Relaxed structures: AlP/In0.0625Al0.5625Ga0.375P on Al0.5Ga0.5P(001)

Each layer is strained to the substrate's lattice, and an alloy is one quasirandom cell.

Bulk In0.0625Al0.5625Ga0.375P, strained in its (001) plane (9 Al, 6 Ga, 1 In and 16 P atoms), relaxed in r2SCAN+rVV10:
32
Lattice="7.7061 0 0 0 7.7061 0 0 0 11.0193" pbc="T T T"
Al 3.867 3.865 0.666
Al 7.691 3.867 0.662
Ga 3.867 7.69 0.663
Al 7.691 7.693 0.66
P 1.925 3.953 1.981
P 1.925 7.612 1.981
P 5.779 0 2.066
P 5.78 3.851 2.069
In 1.925 1.927 3.442
Al 5.777 1.923 3.45
Al 1.929 5.783 3.445
Al 5.779 5.781 3.447
P 0.003 5.781 4.823
P 3.853 5.78 4.825
P 3.942 1.926 4.906
P 7.611 1.927 4.908
Ga 3.865 3.869 6.225
Al 7.694 3.87 6.225
Ga 3.865 7.69 6.223
Ga 7.694 7.69 6.225
P 1.929 3.854 7.579
P 5.779 3.863 7.599
P 1.927 7.705 7.577
P 5.778 7.696 7.597
Ga 1.931 5.781 8.95
Al 5.779 5.781 8.948
Ga 1.931 1.924 8.952
Al 5.779 1.925 8.952
P 0 1.927 10.326
P 3.855 1.924 10.329
P 3.866 5.778 10.307
P 7.695 5.78 10.303

A superlattice of the two layers (39 Al, 7 Ga, 2 In and 48 P atoms), relaxed in r2SCAN:
96
Lattice="7.706 0 0 0 7.706 0 0 0 32.9576" pbc="T T T"
Al 3.87 3.875 0.704
Al 7.688 3.875 0.702
Al 3.87 7.687 0.704
Al 7.688 7.687 0.704
P 1.925 3.858 2.051
P 5.779 3.876 2.09
P 1.926 7.703 2.051
P 5.779 7.686 2.09
Al 1.926 1.928 3.42
Al 5.779 1.928 3.431
Al 1.925 5.78 3.429
Al 5.779 5.781 3.467
P 0.002 1.927 4.795
P 3.849 1.927 4.795
P 0.009 5.78 4.811
P 3.842 5.78 4.811
Al 0.002 0.004 6.169
Al 3.849 0.004 6.169
Al 0.002 3.851 6.169
Al 3.849 3.851 6.169
P 1.926 0.002 7.537
P 5.779 0.001 7.533
P 1.926 3.852 7.537
P 5.779 3.853 7.533
Al 1.926 1.927 8.901
Al 5.779 1.927 8.901
Al 1.926 5.78 8.902
Al 5.779 5.78 8.902
P 0.001 1.927 10.266
P 3.85 1.927 10.265
P 0 5.779 10.271
P 3.851 5.78 10.27
Al 0.003 0.003 11.634
Al 3.849 0.003 11.634
Al 0.003 3.85 11.636
Al 3.849 3.85 11.634
P 1.926 0.003 13.008
P 5.779 0.01 12.991
P 1.927 3.849 13.01
P 5.777 3.842 12.993
Al 5.779 5.781 14.334
Al 1.926 1.925 14.385
Al 5.779 1.925 14.375
Al 1.926 5.78 14.372
P 3.874 5.775 15.711
P 7.683 5.779 15.712
P 3.857 1.926 15.752
P 7.701 1.927 15.752
Al 3.875 3.868 17.101
Al 7.684 3.871 17.099
Ga 3.875 7.684 17.097
Al 7.685 7.688 17.096
P 1.926 3.956 18.408
P 1.926 7.607 18.408
P 5.78 3.852 18.509
P 5.78 7.703 18.505
In 1.926 1.927 19.868
Al 5.777 1.923 19.884
Al 1.929 5.782 19.875
Al 5.779 5.78 19.884
P 3.942 1.925 21.337
P 7.613 1.926 21.338
P 0.004 5.78 21.253
P 3.852 5.779 21.255
Ga 3.866 3.868 22.654
Al 7.694 3.869 22.652
Ga 3.866 7.689 22.654
Ga 7.693 7.689 22.655
P 1.928 3.853 24.004
P 5.781 3.863 24.026
P 1.927 7.704 24.004
P 5.779 7.695 24.025
Ga 1.931 1.924 25.374
Al 5.78 1.925 25.376
Ga 1.931 5.78 25.372
Al 5.78 5.78 25.372
P 0 1.927 26.747
P 3.856 1.924 26.749
P 3.866 5.777 26.727
P 7.696 5.78 26.725
Al 3.867 3.864 28.103
Al 7.692 3.866 28.099
Ga 3.869 7.69 28.099
Al 7.694 7.693 28.097
P 1.926 3.951 29.417
P 1.927 7.612 29.418
P 5.783 0.001 29.499
P 5.78 3.851 29.5
In 1.926 1.928 30.884
Al 5.777 1.926 30.881
Al 1.929 5.781 30.878
Al 5.779 5.78 30.875
P 3.953 1.928 32.35
P 7.604 1.927 32.349
P 3.855 5.781 32.255
P 7.705 5.782 32.253
